Relaxed structures: Y2PCl3

A uniaxial stress strained Y2PCl3 along [110]. Positive strain is tensile. Indices refer to the conventional cell of the ordered crystal (P4/mmm). On the tetragonal axes of the simpler crystal in which P and Cl aren't told apart, [110] is of the type <100>. The atoms and the rest of the lattice relaxed, so that the only stress is the imposed one.

Y2PCl3 (P4/mmm), +1% uniaxial strain along [110], relaxed in PBEsol (VASP):
{"group": "Cmmm", "cell": {"a": 7.704, "b": 7.815, "c": 5.229}, "sites": [["Cl", "2a", 0, 0, 0], ["Cl", "4f", 0.25, 0.25, 0.5], ["P", "2b", 0, 0.5, 0], ["Y", "4e", 0.25, 0.25, 0]]}

Y2PCl3 (P4/mmm), +2% uniaxial strain along [110], relaxed in PBEsol (VASP):
{"group": "Cmmm", "cell": {"a": 7.672, "b": 7.892, "c": 5.228}, "sites": [["Cl", "2a", 0, 0, 0], ["Cl", "4f", 0.25, 0.25, 0.5], ["P", "2b", 0, 0.5, 0], ["Y", "4e", 0.25, 0.25, 0]]}

Y2PCl3 (P4/mmm), +3% uniaxial strain along [110], relaxed in PBEsol (VASP):
{"group": "Cmmm", "cell": {"a": 7.641, "b": 7.97, "c": 5.227}, "sites": [["Cl", "2a", 0, 0, 0], ["Cl", "4f", 0.25, 0.25, 0.5], ["P", "2b", 0, 0.5, 0], ["Y", "4e", 0.25, 0.25, 0]]}

Y2PCl3 (P4/mmm), +3% uniaxial strain along [110], other dimensions held, relaxed in PBEsol (VASP):
{"group": "Cmmm", "cell": {"a": 7.738, "b": 7.97, "c": 5.23}, "sites": [["Cl", "2a", 0, 0, 0], ["Cl", "4f", 0.25, 0.25, 0.5], ["P", "2b", 0, 0.5, 0], ["Y", "4e", 0.25, 0.25, 0]]}
